Relaxed point defects in ZnInAsTe (Pmn21)

Each is one defect in a periodic cell, named by the atoms that it adds and removes. Nearby atoms may have rearranged, and its site needn't be the most stable one. Unless it was free, the lattice is the bulk crystal's, which may come from another functional.

One Te vacancy (As12In12Te11Zn12, charge +2), relaxed in r2SCAN:
47
Lattice="0 8.6461 -6.1155 0 8.6461 6.1155 12.956 0 0" pbc="T T T"
Te 2.187 9.672 -4.729
Te 6.476 9.672 -4.737
Te 10.764 9.676 -4.725
Zn 2.162 7.468 -3.218
Zn 6.48 7.479 -3.23
Zn 10.803 7.469 -3.217
In 6.473 12.007 -3.094
In 2.211 12.007 -3.02
In 10.736 12.007 -3.013
Te 0.005 7.63 -1.709
Te 4.318 7.6 -1.693
Te 8.642 7.599 -1.694
As 0.001 3.224 -1.603
As 4.368 3.164 -1.558
As 8.593 3.167 -1.56
As 4.352 11.794 -1.557
As 8.592 11.793 -1.555
As 12.954 11.792 -1.604
Zn 4.34 1.196 -0.174
Zn 8.611 1.2 -0.174
Zn 4.327 9.794 -0.193
Zn 8.616 9.791 -0.194
Zn 12.954 9.792 -0.206
In 0.001 5.346 -0.032
In 4.358 5.277 -0.02
In 8.611 5.278 -0.018
In 4.352 13.889 -0.009
In 8.608 13.892 -0.012
Zn 12.953 1.624 0.148
In 0.003 13.56 0.269
Te 2.148 9.726 1.369
Te 6.473 9.665 1.369
Te 10.8 9.723 1.365
As 2.164 5.417 1.46
As 10.8 5.419 1.469
As 6.482 5.494 1.504
As 2.2 14.127 1.5
As 6.48 14.138 1.496
As 10.759 14.131 1.497
Zn 2.633 7.47 2.541
Zn 10.331 7.472 2.55
Zn 6.478 7.482 2.893
In 6.479 12.002 3.009
In 2.223 12.023 3.107
In 10.736 12.023 3.102
Te 4.33 7.614 4.475
Te 8.626 7.618 4.474

One Te vacancy (As12In12Te11Zn12, charge -2), relaxed in r2SCAN:
47
Lattice="0 8.6461 -6.1155 0 8.6461 6.1155 12.956 0 0" pbc="T T T"
Te 2.045 9.569 -4.854
Te 10.847 9.719 -4.806
Te 6.477 9.724 -4.736
Zn 2.205 7.452 -3.274
Zn 10.855 7.477 -3.341
Zn 6.508 7.48 -3.238
In 2.113 11.814 -3.125
In 10.884 12.031 -3.057
In 6.447 11.996 -2.967
Te 0.023 7.589 -1.678
Te 8.697 7.612 -1.694
As 4.281 3.16 -1.555
As 8.775 3.291 -1.563
Te 4.339 7.609 -1.648
As 8.671 11.861 -1.566
As 12.899 3.08 -1.545
As 0.044 11.842 -1.5
As 4.253 11.763 -1.508
In 0.393 14.415 -0.636
Zn 8.66 1.245 -0.183
Zn 8.628 9.847 -0.207
Zn 4.259 1.153 -0.133
Zn 0.031 9.812 -0.138
Zn 4.217 9.782 -0.055
In 12.912 5.237 0.045
In 4.295 5.267 0.041
In 8.74 13.992 0.021
In 8.743 5.353 0.132
In 4.338 13.89 0.083
As 11.075 14.267 1.209
Te 6.472 9.719 1.412
Te 10.761 9.753 1.359
As 6.478 5.453 1.527
As 2.125 14.087 1.47
As 6.547 14.104 1.515
As 2.13 5.405 1.558
Te 2.06 9.461 1.592
As 10.88 5.698 1.717
Zn 6.436 7.475 2.878
In 10.922 12.206 2.887
In 2.08 11.96 3.029
In 6.519 12.045 3.166
Zn 11.048 7.803 3.257
Zn 1.843 7.025 3.418
Te 8.58 7.67 4.437
Te 4.306 7.556 4.486
Zn 12.155 9.296 4.926

One Te vacancy (As12In12Te11Zn12, charge +1, atomic moments summing to 0.5 μB), relaxed in r2SCAN:
47
Lattice="0 8.6461 -6.1155 0 8.6461 6.1155 12.956 0 0" pbc="T T T"
Te 2.194 9.644 -4.72
Te 10.76 9.644 -4.72
Te 6.479 9.664 -4.725
Zn 2.185 7.404 -3.227
Zn 10.783 7.403 -3.231
Zn 6.485 7.456 -3.209
In 6.472 11.996 -3.055
In 2.149 11.97 -2.999
In 10.794 11.968 -2.997
Te 0.003 7.623 -1.714
Te 4.32 7.594 -1.67
Te 8.646 7.591 -1.669
As -0.001 3.204 -1.586
As 4.331 3.163 -1.572
As 8.625 3.162 -1.574
As 4.327 11.808 -1.549
As 8.616 11.805 -1.548
As 12.95 11.833 -1.521
Zn 4.339 1.197 -0.177
Zn 8.615 1.196 -0.179
Zn 4.322 9.806 -0.186
Zn 8.623 9.804 -0.186
Zn 12.954 9.801 -0.203
In 0.01 14.154 -0.188
In 0 5.343 -0.032
In 4.343 5.259 -0.004
In 8.618 5.255 -0.003
In 4.316 13.889 0.047
In 8.653 13.89 0.042
Zn 12.954 1.569 0.144
Te 2.141 9.697 1.383
Te 6.472 9.662 1.382
Te 10.809 9.696 1.378
As 2.153 5.4 1.484
As 10.805 5.396 1.485
As 6.479 5.47 1.512
As 2.121 14.109 1.459
As 6.485 14.122 1.504
As 10.846 14.11 1.452
Zn 2.572 7.448 2.604
Zn 10.378 7.449 2.593
Zn 6.475 7.468 2.895
In 6.477 11.999 3.04
In 2.178 12.037 3.061
In 10.777 12.038 3.057
Te 4.333 7.602 4.485
Te 8.623 7.601 4.48

One Te vacancy (As12In12Te11Zn12, charge -1, atomic moments summing to 0.6 μB), relaxed in r2SCAN:
47
Lattice="0 8.6461 -6.1155 0 8.6461 6.1155 12.956 0 0" pbc="T T T"
Te 1.962 9.613 -4.896
Te 10.779 9.665 -4.777
Te 6.415 9.699 -4.74
Zn 2.161 7.492 -3.309
Zn 6.466 7.473 -3.235
Zn 10.779 7.47 -3.25
In 2.099 11.845 -3.078
In 10.864 12.006 -3.086
In 6.502 11.989 -3.001
Te -0.001 7.589 -1.686
Te 4.298 7.609 -1.672
Te 8.637 7.611 -1.657
As 4.28 3.168 -1.599
As 4.295 11.791 -1.574
As 12.909 3.074 -1.534
As 8.711 3.248 -1.5
As 8.69 11.808 -1.543
As 12.951 11.849 -1.502
In 12.832 14.339 -0.396
Zn 8.595 1.196 -0.166
Zn 4.337 9.822 -0.154
Zn 12.878 9.807 -0.177
Zn 4.204 1.198 -0.145
Zn 8.695 9.813 -0.134
In 4.35 5.248 0
In 12.884 5.248 0.027
In 4.231 13.881 0.044
In 8.618 13.942 0.027
In 8.766 5.351 0.142
Te 2.133 9.693 1.39
Te 6.506 9.71 1.419
As 1.996 14.162 1.39
As 10.823 14.165 1.425
As 2.155 5.361 1.484
As 6.508 5.46 1.524
Te 10.825 9.611 1.498
As 6.433 14.11 1.5
As 10.906 5.68 1.74
Zn 2.585 7.419 2.598
Zn 6.565 7.473 2.884
In 2.065 12.089 3.042
In 10.842 12.06 2.991
In 6.517 12.047 3.139
Zn 11.323 7.632 3.546
Te 4.382 7.597 4.471
Te 8.702 7.626 4.465
Zn 12.408 9.306 5.226

One Te vacancy (As12In12Te11Zn12, charge -3, atomic moments summing to 0.5 μB), loosely relaxed in r2SCAN:
47
Lattice="0 8.6461 -6.1155 0 8.6461 6.1155 12.956 0 0" pbc="T T T"
Te 2.041 9.614 -4.869
Te 10.886 9.672 -4.856
Te 6.473 9.72 -4.72
Zn 2.187 7.461 -3.317
Zn 10.833 7.46 -3.345
Zn 6.49 7.469 -3.224
In 2.102 11.868 -3.126
In 10.903 11.959 -3.089
In 6.475 12.011 -2.967
Te 0.018 7.599 -1.684
Te 4.317 7.613 -1.656
Te 8.685 7.616 -1.683
As 4.254 3.191 -1.56
As 8.697 11.845 -1.561
As 12.928 3.039 -1.526
As 8.729 3.262 -1.535
As 0.037 11.834 -1.5
As 4.267 11.801 -1.534
In 0.162 14.509 -0.779
Zn 8.662 1.223 -0.159
Zn 8.676 9.845 -0.172
Zn 4.26 1.171 -0.149
Zn 0.024 9.813 -0.139
Zn 4.233 9.821 -0.096
In 12.953 5.231 0.03
In 4.263 5.28 0.071
In 8.75 5.342 0.132
In 4.281 13.922 0.074
In 8.733 13.963 0.058
As 11.04 14.186 1.286
Te 6.481 9.71 1.408
Te 10.791 9.67 1.43
As 2.024 14.132 1.383
As 6.485 5.463 1.519
Te 2.11 9.535 1.541
As 6.506 14.101 1.511
As 2.123 5.508 1.619
As 10.896 5.64 1.703
Zn 6.465 7.469 2.899
In 2.055 12.034 2.994
In 10.892 12.139 2.965
In 6.494 12.042 3.166
Zn 11.111 7.627 3.378
Zn 1.793 7.249 3.464
Te 4.328 7.586 4.472
Te 8.601 7.645 4.466
Zn 12.478 9.159 4.839

One As vacancy (As11In12Te12Zn12, charge +3), relaxed in r2SCAN:
47
Lattice="0 8.6461 -6.1155 0 8.6461 6.1155 12.956 0 0" pbc="T T T"
Te 2.15 9.633 -4.758
Te 10.8 9.631 -4.755
Te 6.475 9.688 -4.742
In 2.655 12.023 -3.41
In 10.299 12.026 -3.41
Zn 6.478 7.476 -3.296
Zn 2.234 7.465 -3.187
Zn 10.72 7.463 -3.184
In 6.474 11.992 -3.063
Te 0 7.559 -1.729
Te 4.369 7.618 -1.696
Te 8.585 7.618 -1.694
As 12.953 3.149 -1.58
As 4.328 3.173 -1.558
As 8.621 3.17 -1.558
As 4.346 11.798 -1.498
As 8.605 11.8 -1.501
Zn 4.345 1.182 -0.191
Zn 8.608 1.183 -0.185
Zn 12.95 1.186 -0.196
Zn 4.354 9.753 -0.183
Zn 8.6 9.757 -0.186
In 0.004 5.221 -0.024
In 4.37 5.306 -0.044
In 8.585 5.303 -0.044
In 4.374 13.986 -0.048
In 8.582 13.988 -0.048
Zn 0 9.202 0.247
In 12.953 14.448 0.391
As 2.161 5.555 1.443
As 10.797 5.552 1.439
Te 2.224 9.686 1.413
Te 6.477 9.693 1.375
Te 10.729 9.686 1.409
As 6.478 5.47 1.509
As 2.263 14.111 1.528
As 6.477 14.104 1.494
As 10.69 14.11 1.532
Zn 6.485 7.484 2.84
Zn 2.234 7.476 2.934
Zn 10.729 7.475 2.928
In 2.167 12.01 3.105
In 6.474 11.999 3.055
In 10.781 12.006 3.106
Te 0.001 7.628 4.387
Te 4.365 7.639 4.427
Te 8.602 7.641 4.43

One As vacancy (As11In12Te12Zn12, charge -3), loosely relaxed in r2SCAN:
47
Lattice="0 8.6461 -6.1155 0 8.6461 6.1155 12.956 0 0" pbc="T T T"
Te 6.474 9.673 -4.737
Te 2.161 9.769 -4.67
Te 10.799 9.759 -4.674
Zn 2.13 7.449 -3.342
Zn 10.842 7.441 -3.345
Zn 6.492 7.468 -3.152
In 6.475 12.018 -3.035
In 1.763 11.917 -2.411
In 11.191 11.889 -2.393
Te 0.007 7.562 -1.7
Te 4.275 7.579 -1.654
As -0.001 3.204 -1.552
As 4.273 3.179 -1.567
As 8.679 3.173 -1.568
Te 8.701 7.573 -1.643
As 4.33 11.827 -1.569
As 8.62 11.825 -1.566
Zn 12.938 10.198 -1.027
In 0.004 13.723 -0.54
Zn 4.261 1.163 -0.176
Zn 8.688 1.165 -0.165
Zn 4.315 9.857 -0.161
Zn 8.624 9.852 -0.159
Zn 0.003 1.232 -0.114
In 4.292 13.899 0.04
In 8.667 13.894 0.041
In 4.213 5.246 0.102
In 8.755 5.232 0.108
In 12.952 5.278 0.097
Te 2.031 9.747 1.205
Te 10.901 9.727 1.219
Te 6.467 9.667 1.43
As 2.035 14.107 1.378
As 10.921 14.095 1.379
As 6.483 5.46 1.472
As 6.483 14.15 1.517
As 2.098 5.319 1.698
As 10.863 5.3 1.72
Zn 2.078 7.521 2.753
Zn 10.862 7.511 2.764
Zn 6.477 7.435 2.921
In 2.12 12.018 2.982
In 10.832 12.006 2.984
In 6.475 12.032 3.099
Te 4.272 7.607 4.409
Te 8.677 7.606 4.422
Te 12.952 7.774 4.402

One As vacancy (As11In12Te12Zn12, charge -1), relaxed in r2SCAN:
47
Lattice="0 8.6461 -6.1155 0 8.6461 6.1155 12.956 0 0" pbc="T T T"
Te 2.181 9.615 -4.758
Te 6.487 9.669 -4.739
Te 10.868 9.949 -4.515
Zn 2.062 7.301 -3.438
Zn 10.814 7.585 -3.256
Zn 6.411 7.466 -3.172
In 6.479 12.011 -3.07
In 1.824 11.526 -2.564
In 11.003 12.458 -2.617
Te 4.196 7.489 -1.675
Te 0.036 7.567 -1.703
Te 8.631 7.636 -1.68
As 4.27 3.168 -1.576
As 8.659 3.175 -1.57
As 12.946 3.186 -1.559
As 4.336 11.732 -1.58
As 8.626 11.895 -1.546
Zn 0.463 10.003 -0.632
In 12.594 13.767 -0.396
Zn 4.322 1.145 -0.216
Zn 4.412 9.759 -0.185
Zn 8.724 9.88 -0.185
Zn 8.731 1.23 -0.087
Zn 12.931 1.225 -0.102
In 8.644 5.289 0.005
In 4.244 13.834 -0.019
In 8.566 13.984 0.046
In 4.2 5.186 0.145
In 0.046 5.259 0.081
Te 11.055 9.876 1.125
As 1.918 13.947 1.236
Te 2.237 9.596 1.36
Te 6.565 9.659 1.394
As 6.469 5.487 1.496
As 10.802 5.576 1.507
As 6.387 14.139 1.51
As 10.75 14.208 1.497
As 2.067 5.156 1.777
Zn 10.894 7.678 2.729
Zn 2.128 7.339 2.862
Zn 6.533 7.469 2.937
In 2.111 11.972 2.989
In 10.815 12.058 3.015
In 6.463 12.01 3.072
Te 4.322 7.563 4.425
Te 8.739 7.694 4.435
Te 12.941 7.714 4.418

One As vacancy (As11In12Te12Zn12, charge -2, atomic moments summing to 0.6 μB), relaxed in r2SCAN:
47
Lattice="0 8.6461 -6.1155 0 8.6461 6.1155 12.956 0 0" pbc="T T T"
Te 2.152 9.681 -4.723
Te 6.457 9.674 -4.732
Te 10.803 9.831 -4.64
Zn 2.127 7.387 -3.357
Zn 10.809 7.531 -3.292
Zn 6.432 7.466 -3.173
In 6.462 12.017 -3.028
In 11.146 12.219 -2.657
In 1.693 11.636 -2.482
Te 0.024 7.586 -1.703
Te 8.645 7.639 -1.677
As 4.282 3.17 -1.558
As 8.659 3.173 -1.571
As 12.943 3.191 -1.552
Te 4.239 7.528 -1.629
As 4.277 11.782 -1.589
As 8.66 11.89 -1.6
Zn 0.392 10.029 -0.635
In 12.806 13.678 -0.427
Zn 4.285 1.144 -0.198
Zn 4.392 9.82 -0.179
Zn 8.7 9.91 -0.206
Zn 8.677 1.179 -0.142
Zn 12.927 1.198 -0.134
In 8.654 5.288 0.015
In 4.274 13.853 0.02
In 8.642 13.949 0.027
In 12.95 5.279 0.074
In 4.177 5.188 0.161
Te 11.02 9.854 1.139
Te 2.211 9.638 1.362
Te 6.548 9.679 1.396
As 2.014 14.046 1.354
As 10.85 14.175 1.44
As 6.454 5.468 1.487
As 10.78 5.5 1.542
As 6.452 14.147 1.497
As 2.028 5.198 1.771
Zn 10.882 7.625 2.715
Zn 2.097 7.376 2.869
Zn 6.499 7.458 2.907
In 2.125 12.013 3.019
In 10.818 12.064 3.003
In 6.472 12.032 3.078
Te 4.306 7.572 4.425
Te 8.701 7.659 4.395
Te 12.92 7.708 4.412

One As vacancy (As11In12Te12Zn12, charge -4, atomic moments summing to 0.5 μB), relaxed in r2SCAN:
47
Lattice="0 8.6461 -6.1155 0 8.6461 6.1155 12.956 0 0" pbc="T T T"
Te 2.166 9.728 -4.722
Te 6.48 9.701 -4.741
Te 10.786 9.73 -4.731
Zn 2.134 7.47 -3.303
Zn 10.833 7.475 -3.308
Zn 6.489 7.479 -3.213
In 6.474 12.021 -2.945
In 1.594 11.912 -2.536
In 11.351 11.898 -2.533
Te 4.306 7.62 -1.668
Te 8.665 7.624 -1.659
Te 0.005 7.665 -1.679
As 8.659 3.186 -1.556
As 4.22 11.83 -1.623
As 8.728 11.842 -1.619
As -0.001 3.196 -1.546
As 4.296 3.173 -1.549
Zn 12.934 10.332 -0.815
In 0.012 13.524 -0.391
Zn 4.278 1.139 -0.186
Zn 8.674 1.15 -0.197
Zn -0.001 1.17 -0.172
Zn 4.296 9.894 -0.165
Zn 8.645 9.904 -0.161
In -0.001 5.333 0.035
In 4.269 13.868 0.034
In 8.692 13.874 0.038
In 4.23 5.277 0.078
In 8.735 5.279 0.083
Te 2.074 9.715 1.291
Te 10.87 9.712 1.294
Te 6.469 9.682 1.41
As 2.062 14.116 1.446
As 10.904 14.121 1.438
As 6.481 5.433 1.48
As 6.481 14.132 1.491
As 2.107 5.334 1.628
As 10.854 5.333 1.639
Zn 2.078 7.477 2.788
Zn 10.864 7.479 2.795
Zn 6.473 7.421 2.892
In 2.137 12.012 3.017
In 10.82 12.018 3.011
In 6.474 12.034 3.094
Te 4.288 7.582 4.41
Te 8.658 7.583 4.412
Te 12.951 7.651 4.437

One Zn vacancy (As12In12Te12Zn11, charge -2), relaxed in r2SCAN:
47
Lattice="0 8.6461 -6.1155 0 8.6461 6.1155 12.956 0 0" pbc="T T T"
Te 2.155 9.689 -4.733
Te 6.477 9.692 -4.733
Te 10.797 9.691 -4.733
Zn 2.069 7.445 -3.218
Zn 10.892 7.447 -3.215
Zn 6.482 7.464 -3.222
In 2.042 12.042 -3.015
In 6.475 12.018 -3.019
In 10.902 12.045 -3.017
Te 4.304 7.611 -1.69
Te 8.656 7.614 -1.686
As 4.303 3.182 -1.563
As 8.648 3.184 -1.562
As 12.954 3.18 -1.571
Te 0.003 7.726 -1.626
As 4.286 11.807 -1.571
As 8.663 11.81 -1.57
As 12.95 11.595 -1.451
Zn 4.303 1.182 -0.18
Zn 8.648 1.182 -0.181
Zn 12.954 1.173 -0.195
In 0.003 5.359 -0.087
Zn 4.245 9.824 -0.124
Zn 8.701 9.827 -0.121
In 0 13.834 -0.088
In 4.293 5.291 0.016
In 8.666 5.292 0.018
In 4.294 13.91 0.014
In 8.663 13.916 0.011
Te 2.056 9.692 1.31
Te 10.891 9.698 1.31
Te 6.473 9.695 1.364
As 2.133 5.497 1.499
As 6.479 5.472 1.494
As 10.826 5.498 1.497
As 2.128 14.104 1.49
As 6.479 14.115 1.49
As 10.827 14.107 1.49
Zn 2.172 7.558 2.829
Zn 10.794 7.561 2.825
Zn 6.479 7.485 2.873
In 2.151 11.93 3.006
In 10.8 11.935 3.008
In 6.476 12.005 3.075
Te 0.004 7.603 4.423
Te 4.324 7.609 4.437
Te 8.639 7.613 4.431

One Zn vacancy (As12In12Te12Zn11, charge -1, atomic moments summing to 0.5 μB), relaxed in r2SCAN:
47
Lattice="0 8.6461 -6.1155 0 8.6461 6.1155 12.956 0 0" pbc="T T T"
Te 2.154 9.639 -4.738
Te 10.795 9.647 -4.736
Te 6.472 9.664 -4.73
Zn 2.064 7.425 -3.181
Zn 10.897 7.431 -3.183
Zn 6.48 7.451 -3.198
In 2.205 11.969 -3.069
In 6.472 12.006 -3.057
In 10.751 11.984 -3.071
Te 4.296 7.607 -1.67
Te 8.66 7.615 -1.674
As 4.309 3.183 -1.555
As 8.643 3.184 -1.553
As 12.954 3.166 -1.577
Te 0 7.726 -1.597
As 12.952 11.87 -1.601
As 4.335 11.793 -1.54
As 8.613 11.799 -1.547
Zn 4.31 1.178 -0.186
Zn 8.637 1.182 -0.179
Zn 12.951 1.172 -0.196
In 0.003 5.332 -0.084
Zn 4.254 9.803 -0.108
Zn 8.692 9.811 -0.114
In 4.304 5.284 0.023
In 8.654 5.291 0.02
In 0 13.947 0.038
In 4.309 13.931 0.002
In 8.649 13.938 -0.004
Te 2.032 9.699 1.277
Te 10.922 9.725 1.254
Te 6.475 9.689 1.373
As 2.124 5.48 1.511
As 6.478 5.482 1.504
As 10.832 5.493 1.505
As 2.172 14.097 1.521
As 6.48 14.123 1.492
As 10.783 14.104 1.518
Zn 2.162 7.548 2.814
Zn 10.805 7.575 2.79
Zn 6.482 7.49 2.885
In 2.161 11.909 3.016
In 10.791 11.921 3.018
In 6.477 12.007 3.073
Te 4.313 7.614 4.426
Te 8.656 7.623 4.418
Te 12.955 7.605 4.403

One In vacancy (As12In11Te12Zn12, charge -3), relaxed in r2SCAN:
47
Lattice="0 8.6461 -6.1155 0 8.6461 6.1155 12.956 0 0" pbc="T T T"
Te 2.132 9.685 -4.74
Te 6.475 9.674 -4.737
Te 10.82 9.692 -4.741
Zn 2.046 7.486 -3.217
Zn 6.478 7.459 -3.207
Zn 10.907 7.497 -3.217
In 2.124 12.119 -3.124
In 10.826 12.127 -3.127
In 6.473 12.024 -3.036
Te 4.296 7.591 -1.685
Te 8.658 7.599 -1.683
As 4.286 3.194 -1.553
As 8.668 3.198 -1.555
Te 12.954 7.467 -1.6
As 4.285 11.823 -1.576
As 8.665 11.829 -1.58
As 12.952 11.812 -1.56
As 0.001 3.462 -1.362
Zn 12.953 1.294 -0.315
Zn 12.949 9.728 -0.298
Zn 4.28 1.186 -0.179
Zn 8.67 1.192 -0.178
Zn 4.275 9.813 -0.192
Zn 8.673 9.823 -0.19
In 0.001 13.939 -0.006
In 4.293 13.921 0.02
In 8.665 13.922 0.023
In 4.182 5.275 0.121
In 8.775 5.278 0.118
As 1.856 5.436 1.308
As 11.1 5.445 1.305
Te 2.133 9.667 1.375
Te 6.474 9.699 1.371
Te 10.813 9.671 1.38
As 6.479 5.461 1.467
As 2.149 14.098 1.523
As 6.477 14.106 1.5
As 10.808 14.108 1.524
Zn 2.144 7.32 2.788
Zn 10.808 7.324 2.789
Zn 6.482 7.446 2.872
In 2.024 11.967 3.131
In 6.475 12.011 3.123
In 10.932 11.974 3.133
Te 4.304 7.6 4.419
Te 8.653 7.602 4.425
Te 12.954 7.628 4.426

One In vacancy (As12In11Te12Zn12, charge -2, atomic moments summing to 0.5 μB), loosely relaxed in r2SCAN:
47
Lattice="0 8.6461 -6.1155 0 8.6461 6.1155 12.956 0 0" pbc="T T T"
Te 6.472 9.669 -4.757
Te 2.147 9.639 -4.745
Te 10.818 9.668 -4.723
Zn 2.046 7.473 -3.175
Zn 6.491 7.469 -3.219
Zn 10.905 7.486 -3.173
In 2.089 12.019 -3.12
In 10.8 12.123 -3.144
In 6.472 12.012 -3.047
Te 4.314 7.605 -1.689
Te 8.656 7.612 -1.665
As 4.313 3.161 -1.584
Te 0.011 7.464 -1.551
As 4.276 11.832 -1.592
As 8.658 11.826 -1.578
As 12.921 11.817 -1.568
As 8.668 3.196 -1.544
As 0.042 3.414 -1.332
Zn 0 1.25 -0.268
Zn 12.923 9.746 -0.289
Zn 4.285 1.157 -0.208
Zn 8.677 1.176 -0.183
Zn 4.28 9.826 -0.193
Zn 8.683 9.836 -0.17
In 4.271 5.261 0.017
In 0.006 13.932 -0.002
In 4.29 13.921 0.019
In 8.667 13.922 0.016
In 8.746 5.287 0.098
As 11.056 5.448 1.297
As 2.026 5.43 1.366
Te 2.121 9.711 1.361
Te 6.472 9.706 1.361
Te 10.822 9.708 1.415
As 6.477 5.466 1.48
As 2.149 14.112 1.526
As 6.483 14.115 1.492
As 10.817 14.126 1.529
Zn 10.764 7.333 2.772
Zn 2.058 7.431 2.784
Zn 6.465 7.466 2.864
In 2.053 11.995 3.133
In 6.501 12.011 3.093
In 10.921 12.03 3.164
Te 4.262 7.571 4.376
Te 8.633 7.598 4.419
Te 12.911 7.62 4.422

One interstitial Te atom (As12In12Te13Zn12, charge -2), loosely relaxed in r2SCAN:
49
Lattice="0 8.6461 -6.1155 0 8.6461 6.1155 12.956 0 0" pbc="T T T"
Te 2.143 9.641 -4.738
Te 10.833 9.625 -4.663
Te 6.473 9.741 -4.689
Zn 6.496 7.45 -3.351
Zn 10.807 7.302 -3.315
Zn 2.196 7.379 -3.341
In 2.259 12.05 -3.177
In 10.761 11.949 -2.968
In 6.628 12.297 -2.895
Te 0.053 7.438 -1.831
Te 8.64 7.528 -1.788
Te 4.323 7.612 -1.806
As 4.202 2.983 -1.658
As 0.119 11.842 -1.704
As 12.93 3.065 -1.584
As 4.367 11.78 -1.63
As 8.696 11.452 -1.426
As 8.566 3.505 -1.327
Zn 0.254 9.738 -0.57
In 4.107 5.201 -0.307
Zn 12.937 1.104 -0.18
Zn 4.436 9.795 -0.224
Zn 4.331 1.123 -0.112
Zn 8.82 9.498 -0.099
Zn 8.638 1.446 0.005
In 12.79 5.18 -0.022
In 4.347 13.828 -0.017
In 12.921 13.795 0.032
In 8.403 5.525 0.199
In 8.64 13.549 0.196
Te 11.191 9.559 0.993
Te 2.219 9.585 1.246
As 6.061 5.462 1.321
As 2.079 5.463 1.35
Te 6.534 9.644 1.369
As 2.172 14.007 1.448
As 10.696 5.45 1.55
As 10.813 13.827 1.604
As 6.438 13.992 1.558
Zn 6.119 7.43 2.746
Zn 11.056 7.526 2.746
Zn 2.145 7.404 2.82
In 2.069 11.871 2.965
In 10.658 11.57 3.191
In 6.488 11.951 3.214
Te 9.337 9.081 3.876
Te 8.052 6.176 3.956
Te 0.08 7.507 4.482
Te 4.198 7.575 4.486

One interstitial Te atom (As12In12Te13Zn12, charge -1, atomic moments summing to 0.6 μB), loosely relaxed in r2SCAN:
49
Lattice="0 8.6461 -6.1155 0 8.6461 6.1155 12.956 0 0" pbc="T T T"
Te 2.145 9.635 -4.731
Te 6.462 9.668 -4.716
Te 10.849 9.656 -4.652
Zn 2.184 7.384 -3.315
Zn 6.477 7.421 -3.281
Zn 10.817 7.355 -3.291
In 2.233 12.032 -3.158
In 10.773 11.994 -2.979
In 6.558 12.096 -3.013
Te 0.04 7.481 -1.786
Te 8.647 7.542 -1.773
Te 4.309 7.587 -1.762
As 4.208 2.991 -1.655
As 0.096 11.842 -1.676
As 12.928 3.056 -1.592
As 4.346 11.771 -1.619
As 8.657 11.535 -1.475
As 8.588 3.399 -1.4
Zn 0.187 9.771 -0.478
Zn 12.947 1.101 -0.177
In 4.166 5.171 -0.248
Zn 4.38 9.787 -0.222
Zn 4.3 1.118 -0.137
Zn 8.718 9.568 -0.136
Zn 8.663 1.413 0.048
In 12.857 5.179 -0.041
In 4.345 13.834 -0.02
In 12.947 13.827 0.015
In 8.526 5.457 0.129
In 8.621 13.588 0.217
Te 11.067 9.651 1.056
As 6.195 5.399 1.32
Te 2.185 9.588 1.272
As 2.117 5.448 1.368
Te 6.487 9.624 1.359
As 10.77 5.473 1.528
As 2.175 14.021 1.457
As 10.821 13.925 1.563
As 6.426 13.999 1.571
Zn 6.148 7.378 2.729
Zn 11.069 7.56 2.747
Zn 2.159 7.4 2.819
In 2.075 11.88 2.967
In 10.699 11.716 3.116
In 6.466 11.919 3.17
Te 9.191 8.947 3.925
Te 8.177 6.224 3.952
Te 0.09 7.526 4.467
Te 4.229 7.564 4.467

One interstitial As atom (As13In12Te12Zn12, charge +1), loosely relaxed in r2SCAN:
49
Lattice="0 8.6461 -6.1155 0 8.6461 6.1155 12.956 0 0" pbc="T T T"
Te 2.158 9.627 -4.719
Te 10.823 9.699 -4.713
Te 6.463 9.717 -4.625
Zn 2.174 7.446 -3.188
Zn 6.516 7.468 -3.18
Zn 10.85 7.543 -3.191
In 6.406 12.109 -3.074
In 2.198 11.957 -3.039
In 10.868 11.892 -2.888
As 0.079 2.984 -1.676
Te 4.342 7.608 -1.67
Te 0.023 7.519 -1.619
Te 8.682 7.671 -1.643
As 8.573 11.939 -1.636
As 4.407 3.126 -1.5
As 0.093 11.672 -1.479
As 4.325 11.799 -1.511
As 8.673 3.275 -1.424
Zn 8.405 9.946 -0.313
Zn 0.004 1.109 -0.163
Zn 4.299 9.786 -0.154
Zn 4.347 1.146 -0.108
In 0.193 5.049 -0.11
Zn 12.952 9.676 -0.058
Zn 8.597 1.304 -0.025
In 4.395 5.279 -0.014
In 8.697 5.414 0.121
In 4.353 13.9 0.053
In 8.689 13.917 0.067
In 0.049 13.679 0.19
Te 10.592 10.176 1.152
Te 2.185 9.58 1.438
Te 6.442 9.745 1.423
As 11.03 5.199 1.463
As 2.259 5.388 1.489
As 6.497 5.582 1.526
As 6.518 14.139 1.532
As 2.226 14.064 1.588
As 10.831 14.203 1.555
As 12.144 7.233 2.261
Zn 2.334 7.355 2.911
Zn 6.449 7.553 2.917
Zn 10.186 8.303 2.891
In 2.303 11.911 3.068
In 6.548 12.058 3.126
In 10.792 12.164 3.18
Te 4.385 7.596 4.518
Te 8.477 7.733 4.622
Te 0.284 7.361 4.654

One interstitial As atom (As13In12Te12Zn12, charge -1), loosely relaxed in r2SCAN:
49
Lattice="0 8.6461 -6.1155 0 8.6461 6.1155 12.956 0 0" pbc="T T T"
Te 2.442 9.66 -4.785
Te 6.392 9.698 -4.716
Te 12.213 9.712 -4.398
As 9.611 9.718 -4.191
Zn 2.069 7.518 -3.183
Zn 10.613 7.606 -3.226
Zn 6.381 7.55 -3.125
In 2.044 11.923 -3.024
In 10.539 11.943 -3.007
In 6.372 11.957 -2.951
As 0.005 3.223 -1.668
As 4.303 3.198 -1.624
As 8.602 3.198 -1.605
Te 12.859 7.518 -1.592
Te 4.22 7.605 -1.591
Te 8.503 7.547 -1.513
As 4.2 11.811 -1.487
As 12.808 11.828 -1.527
As 8.477 11.894 -1.369
Zn 0.334 1.141 -0.545
Zn 4.443 1.179 -0.32
Zn 8.656 1.218 -0.244
Zn 12.882 9.796 -0.197
Zn 4.238 9.82 -0.113
Zn 8.544 9.82 -0.119
In 4.299 5.232 0.028
In 12.899 13.92 0.046
In 4.269 13.965 0.007
In 8.567 5.214 0.074
In 12.92 5.203 0.07
In 8.545 14.028 0.11
Te 2.071 9.676 1.4
Te 6.397 9.682 1.426
Te 10.73 9.686 1.4
As 2.144 5.376 1.511
As 10.736 5.385 1.53
As 2.121 14.206 1.487
As 10.74 14.237 1.529
As 6.423 5.392 1.559
As 6.378 14.233 1.554
Zn 2.148 7.408 2.814
Zn 10.75 7.434 2.839
Zn 6.478 7.435 2.855
In 2.15 12.072 2.987
In 6.454 12.066 3.021
In 10.757 12.068 3.02
Te 0 7.517 4.336
Te 4.31 7.591 4.373
Te 8.615 7.622 4.426
